Relaxed structures from a DFT study of Ti(N(CH3)2)2(HCl)(NH2)Cl adsorbed on N/Ti-terminated TiN(100)

They can include metastable forms and reference structures, such as a clean host or a free molecule. Learned potentials proposed many of the starting structures, and made any amorphous part.

A slab (C4Cl2H15N63Ti61), relaxed in rev-vdW-DF2 with the first 60 atoms held:
145
Lattice="12.3329 0 0 -5.8037 10.882 0 0 0 25" pbc="T T F"
N 0.01 0 6
Ti 7.627 0.363 6
N 2.912 0.726 6
Ti 10.529 1.088 6
N 5.814 1.451 6
Ti 1.098 1.814 6
N 8.716 2.176 6
Ti 4 2.539 6
N -0.715 2.902 6
Ti 6.902 3.265 6
N 2.186 3.627 6
Ti 9.804 3.99 6
N 5.088 4.353 6
Ti 0.373 4.715 6
N 7.99 5.078 6
Ti 3.275 5.441 6
N -1.441 5.804 6
Ti 6.177 6.167 6
N 1.461 6.529 6
Ti -3.255 6.892 6
N 4.363 7.255 6
Ti -0.353 7.617 6
N 7.265 7.98 6
Ti 2.549 8.343 6
N -2.166 8.706 6
Ti 5.451 9.068 6
N 0.736 9.431 6
Ti -3.98 9.794 6
N 3.637 10.156 6
Ti -1.078 10.519 6
Ti 0.01 0 8.115
N 7.627 0.363 8.115
Ti 2.912 0.726 8.115
N 10.529 1.088 8.115
Ti 5.814 1.451 8.115
N 1.098 1.814 8.115
Ti 8.716 2.176 8.115
N 4 2.539 8.115
Ti -0.715 2.902 8.115
N 6.902 3.265 8.115
Ti 2.186 3.627 8.115
N 9.804 3.99 8.115
Ti 5.088 4.353 8.115
N 0.373 4.715 8.115
Ti 7.99 5.078 8.115
N 3.275 5.441 8.115
Ti -1.441 5.804 8.115
N 6.177 6.167 8.115
Ti 1.461 6.529 8.115
N -3.255 6.892 8.115
Ti 4.363 7.255 8.115
N -0.353 7.617 8.115
Ti 7.265 7.98 8.115
N 2.549 8.343 8.115
Ti -2.166 8.706 8.115
N 5.451 9.068 8.115
Ti 0.736 9.431 8.115
N -3.98 9.794 8.115
Ti 3.637 10.156 8.115
N -1.078 10.519 8.115
N 0.011 -0.001 10.24
Ti 7.611 0.393 10.233
N 2.919 0.729 10.242
Ti 10.519 1.094 10.222
Ti 1.104 1.808 10.216
Ti 4.039 2.547 10.235
N -0.718 2.904 10.241
N 2.19 3.625 10.242
Ti 9.77 3.99 10.233
Ti 0.367 4.721 10.216
Ti 3.293 5.43 10.225
N -1.446 5.802 10.243
Ti 6.188 6.128 10.235
N 1.462 6.528 10.242
Ti -3.27 6.864 10.231
N 4.366 7.253 10.242
Ti -0.358 7.621 10.217
N 7.265 7.973 10.242
Ti 2.541 8.346 10.216
N -2.166 8.706 10.248
Ti 5.459 9.066 10.216
N 0.735 9.436 10.243
Ti -3.974 9.79 10.216
N 3.634 10.158 10.241
Ti -1.061 10.546 10.231
N 5.819 1.459 10.261
N 8.71 2.18 10.265
N 5.092 4.351 10.257
N 7.985 5.07 10.261
Ti 6.899 3.266 10.413
Ti 0.011 0 12.231
Ti 2.892 0.719 12.232
Ti -0.695 2.904 12.227
Ti 2.167 3.627 12.224
Ti -1.423 5.806 12.236
Ti 1.46 6.53 12.232
Ti 4.354 7.272 12.224
Ti 7.261 8.001 12.232
Ti -2.164 8.704 12.232
Ti 0.741 9.414 12.236
Ti 3.645 10.138 12.227
N 7.64 0.334 12.349
N 10.559 1.071 12.348
N 3.969 2.536 12.35
N 9.835 3.993 12.348
N 6.165 6.195 12.35
Ti 5.79 1.412 12.421
N 1.099 1.813 12.391
Ti 8.781 2.137 12.351
Ti 5.039 4.383 12.409
N 0.373 4.716 12.391
Ti 8.014 5.118 12.421
N 3.247 5.458 12.366
N -3.241 6.914 12.372
N -0.352 7.617 12.39
N 2.549 8.342 12.391
N 5.452 9.068 12.392
N -3.979 9.793 12.389
N -1.091 10.497 12.372
N 6.91 3.26 12.467
Ti 6.874 3.281 14.422
N 5.749 1.398 14.628
N 5.114 4.338 14.577
N 8.008 5.16 14.628
H 3.76 2.173 14.734
H 6.388 6.551 14.734
H 7.395 0.055 14.822
H 9.966 4.338 14.822
Cl 8.947 2.037 14.944
H 4.322 3.861 15.012
H 5.164 5.261 15.012
H -2.464 6.124 14.983
H -0.031 10.184 14.984
H 3.902 0.437 15.059
H 7.988 7.242 15.058
C 6.385 0.203 15.212
C 4.399 1.42 15.209
C 9.361 5.16 15.211
C 7.354 6.341 15.208
H 6.442 0.276 16.316
H 4.427 1.599 16.302
H 9.324 5.075 16.316
H 7.209 6.233 16.302
H 7.996 2.608 16.813
Cl 6.965 3.228 17.36
